Relaxed surfaces of Zn3InLiS5 (C2)

Miller indices refer to the conventional cell with roughly a = 12.2 Å, b = 5.5 Å, c = 12.2 Å, beta = 90.2°. A slab's termination, or an adsorbate's site, needn't be the most stable one. Unless it was free, the lattice is the bulk crystal's, which may come from another functional.

A (11-2) slab (6 In, 6 Li, 30 S and 18 Zn atoms), relaxed in r2SCAN+rVV10 with the first 20 atoms held:
60
Lattice="6.6875 0 0 2.161 15.8024 0 0 0 24.2873" pbc="T T F"
S 3.321 9.547 11.045
S 1.021 3.192 11.148
Zn 1.077 5.506 11.104
Li 5.556 8.734 11.116
Zn 3.333 11.916 11.122
S 7.767 12.605 11.137
S 5.592 6.317 11.25
S 5.53 15.658 11.22
In 3.311 2.28 11.274
Zn 7.759 14.932 11.282
S 2.236 6.26 13.049
Zn 6.59 11.944 13.038
S 4.405 12.612 13.048
Li 6.67 2.286 13.138
Zn 4.489 5.475 13.104
In 2.185 8.801 13.055
S 6.551 9.565 13.132
Zn 4.36 14.916 13.145
S 2.203 15.746 13.094
S 4.449 3.18 13.242
S 5.445 15.784 7.017
S 5.472 6.393 7.117
S 1.036 3.051 7.173
S 3.239 9.443 7.196
S 7.756 12.497 7.252
Li 0.941 5.402 7.359
Zn 2.966 2.107 7.64
Zn 5.239 8.555 7.732
Zn 3.089 11.58 7.835
In 7.483 14.835 7.772
Zn 6.798 2.411 9.117
In 4.453 5.608 9.149
Zn 2.167 8.723 9.121
Li 4.412 15.005 9.126
S 4.479 3.07 9.162
S 2.113 6.378 9.241
S 6.681 9.485 9.193
Zn 6.617 11.773 9.221
S 4.47 12.65 9.234
S 0.051 0.064 9.419
S 7.798 12.709 14.887
S 5.469 6.336 15.037
Zn 5.555 8.643 15.043
Zn 7.778 15.071 15.016
S 5.543 15.8 14.978
S 1.161 3.011 15.089
S 3.365 9.509 15.124
Li 3.327 11.925 15.095
In 1.087 5.446 15.213
Zn 3.406 2.362 15.257
Zn 1.925 8.474 16.545
In 6.31 11.736 16.495
Zn 4.133 14.854 16.468
Zn 6.351 2.063 16.562
Li 4.292 5.348 16.921
S 6.582 9.384 17.046
S 8.802 15.671 17.002
S 4.457 3.035 17.125
S 2.133 6.362 17.197
S 4.291 12.722 17.222

A (30-1) slab (12 In, 12 Li, 60 S and 36 Zn atoms), relaxed in r2SCAN+rVV10:
120
Lattice="5.4763 0 0 0 38.7008 0 0 0 24.1628" pbc="T T F"
S 2.822 29.116 6.937
S 2.73 1.838 7
S 2.736 9.516 7.033
S 2.712 21.163 6.982
S 2.794 25.211 6.996
S 2.545 5.834 7.125
S 2.846 36.66 7.14
S 2.719 17.493 7.224
Li 3.958 23.198 7.156
S 2.675 32.84 7.207
Li 3.921 3.952 7.27
S 2.684 13.489 7.331
Zn 3.719 27.18 7.479
Zn 3.748 38.676 7.629
Zn 3.869 19.476 7.733
Zn 3.829 30.916 7.718
Zn 3.765 7.541 7.766
Zn 3.817 34.641 7.765
In 3.874 11.36 7.873
In 3.856 15.54 7.96
Zn 1.401 25.194 8.719
Zn 1.554 21.302 8.911
S 0.198 23.195 8.926
Li 1.426 29.085 8.854
S 0.079 27.084 8.976
In 1.493 2.13 9.068
Zn 1.405 5.844 9.091
Li 1.452 9.501 9.129
In 1.4 36.674 9.137
S 5.441 0.032 9.202
S 5.417 3.994 9.163
S 5.457 7.717 9.237
S 0.095 19.386 9.224
Zn 1.443 32.739 9.171
Zn 1.488 17.575 9.252
S 0.008 30.955 9.256
S 0.028 34.684 9.253
Zn 1.434 13.511 9.377
S 0.268 15.517 9.42
S 0.187 11.584 9.462
S 2.823 21.203 10.934
In 4.241 23.203 10.889
S 2.728 25.199 10.912
In 4.247 27.264 11.025
S 2.716 29.157 11.041
S 2.862 2 11.116
S 2.721 5.833 11.082
S 2.9 9.665 11.09
S 2.829 17.448 11.114
Zn 4.149 31.058 11.138
S 2.72 32.878 11.12
Zn 4.079 0.057 11.191
Zn 4.168 3.997 11.162
Zn 4.205 7.637 11.172
S 2.884 13.516 11.182
Zn 4.212 19.325 11.166
Li 4.108 34.758 11.207
S 2.804 36.811 11.175
Zn 4.175 11.56 11.341
Li 4.202 15.532 11.346
Li 1.463 21.267 12.817
Zn 1.437 25.239 12.822
Li 1.369 2.041 12.955
S 5.458 3.921 13.043
Zn 1.411 5.741 13.025
Zn 1.474 17.474 12.997
S 0.091 19.35 13.049
S 0.146 23.283 12.981
Zn 1.467 29.162 12.991
Zn 1.43 32.802 13
S 0.124 34.798 13.047
Zn 1.341 36.742 12.972
S 0.066 38.688 12.987
S 5.454 7.642 13.122
In 1.509 9.534 13.138
S 0.161 27.134 13.073
S 5.459 30.966 13.081
S 0.085 15.595 13.228
S 5.467 11.6 13.25
In 1.503 13.596 13.274
S 3.006 21.282 14.742
S 2.925 25.215 14.701
Zn 4.172 23.288 14.786
S 2.766 2.115 14.91
S 2.746 5.844 14.907
S 2.833 17.413 14.939
Zn 4.226 19.224 14.911
S 2.719 29.082 14.926
In 4.138 0.125 15.025
Zn 4.181 4.06 14.992
Li 4.19 27.298 15.034
S 2.679 32.805 14.999
S 2.703 36.767 14.961
Zn 4.143 30.955 15.072
In 4.231 34.669 15.095
S 2.817 9.715 15.186
S 2.936 13.604 15.237
Li 4.164 7.714 15.309
Zn 4.292 15.497 15.252
Zn 4.139 11.605 15.443
In 1.118 21.259 16.203
In 1.136 25.439 16.289
Zn 1.079 2.158 16.398
Zn 1.091 5.883 16.445
Zn 1.131 17.323 16.43
Zn 1.027 29.258 16.397
Zn 1.01 36.824 16.534
Zn 0.981 9.619 16.683
S 5.422 23.31 16.831
S 5.457 19.306 16.938
Li 1.183 32.847 16.893
S 0.108 0.139 17.023
S 5.413 3.959 16.956
Li 1.22 13.601 17.007
S 5.284 30.965 17.038
S 5.474 27.283 17.129
S 0.084 7.683 17.226
S 0.056 11.588 17.167
S 5.45 15.636 17.181
S 5.469 34.961 17.163

A (211) slab (12 In, 12 Li, 60 S and 36 Zn atoms), relaxed in r2SCAN+rVV10 with the first 40 atoms held:
120
Lattice="13.4252 0 0 -4.4258 15.7883 0 0 0 24.1737" pbc="T T F"
S 8.872 6.233 11.034
S 0.031 0.075 11.112
Li 4.557 0.773 11.134
Li 11.134 0.759 11.067
S 4.636 3.151 11.116
Zn 8.841 3.889 11.118
Zn 0.075 7.099 11.063
Zn 6.663 7.095 11.053
S 6.746 9.405 11.082
Zn -2.208 10.183 11.092
S -2.159 12.569 11.054
S 4.539 12.59 11.079
In 8.865 13.401 11.092
Zn 2.387 13.485 11.15
S 2.336 15.768 11.069
S 11.103 3.151 11.207
In 2.357 3.981 11.184
S 2.271 6.424 11.176
S -0.024 9.417 11.171
Zn 4.596 10.235 11.16
Zn 1.171 0.791 12.995
Zn 7.759 0.787 12.986
S 7.842 3.098 13.014
Zn 12.313 3.875 13.024
S -1.063 6.261 12.986
S 5.635 6.282 13.011
In 9.961 7.093 13.024
S 3.432 9.46 13.002
S 10.126 9.556 13.044
Li 7.804 10.239 13
S 1.307 12.632 13.049
Zn 5.511 13.37 13.05
S 5.542 15.714 12.967
S 3.367 0.116 13.108
S 1.072 3.109 13.103
Zn 5.692 3.927 13.093
Zn 3.483 7.177 13.082
Li 1.228 10.254 13.066
S 7.773 12.632 13.139
In -0.973 13.461 13.117
S 8.957 6.248 6.982
S 2.247 6.294 6.962
S 0.017 0.143 7.1
S 6.888 0.069 7.115
S 11.101 3.112 7.146
S 4.647 12.574 7.1
S -2.097 12.753 7.106
S 4.534 3.316 7.219
S 0.147 9.395 7.151
S 6.871 9.413 7.17
Li 9.045 13.592 7.306
Li 2.549 13.499 7.391
Zn 2.506 4.226 7.642
Zn 11.435 0.879 7.702
In 4.814 0.976 7.74
Zn 9.107 4.166 7.666
Zn 0.374 7.144 7.693
Zn 7.08 7.214 7.69
In -1.985 10.468 7.685
Zn 4.936 10.47 7.664
Zn 1.017 0.604 9.033
Li 3.391 7.045 8.982
Li 9.974 7.016 8.979
Zn 5.536 13.349 9.031
Zn 7.892 0.667 9.142
S 1.176 3.071 9.143
In 12.222 3.92 9.149
S 7.798 12.551 9.084
Zn -1.052 13.412 9.054
S 7.826 3.068 9.19
Zn 5.698 4.021 9.184
S 5.62 6.291 9.165
S -1.122 6.39 9.208
S 3.548 9.407 9.194
Zn 7.72 10.209 9.152
In 1.297 10.304 9.233
S 1.16 12.742 9.225
S 5.625 15.681 9.159
S 9.992 9.409 9.285
S -1.177 15.722 9.275
S 4.468 3.139 14.911
S 11.142 3.214 14.91
S 6.622 9.374 14.883
Zn 4.411 10.3 14.939
S 9.006 15.746 14.917
S 2.307 15.769 14.942
In 10.984 0.712 15.045
S 2.374 6.295 14.965
Zn 6.627 7.032 15.011
S 0.035 9.611 15.049
Zn -2.177 10.283 14.995
S -2.276 12.601 15.039
S 4.516 12.596 14.955
Zn 8.934 13.357 15.019
Zn 4.589 0.829 15.069
Li 8.799 3.843 15.117
Li 2.269 3.953 15.13
S 8.871 6.268 15.062
In 0.112 7.185 15.068
Zn 2.338 13.404 15.09
Zn -0.9 4.07 16.441
Zn 5.873 4.067 16.43
Zn 3.762 7.368 16.443
In 8.08 10.467 16.43
Zn 8 1.079 16.52
Zn 10.312 7.279 16.452
Zn 1.584 10.589 16.503
In 1.514 1.084 16.554
Li -0.859 13.473 16.804
Li 5.661 13.529 16.797
S 3.569 0.058 17.029
S -1.145 6.286 17.005
S 5.657 6.292 16.951
S 3.505 9.52 16.954
S 10.236 9.469 16.984
S 1.309 12.706 16.991
S 7.965 12.76 17.027
S 9.977 0.099 17.127
S 7.758 3.178 17.16
S 1.05 3.321 17.204
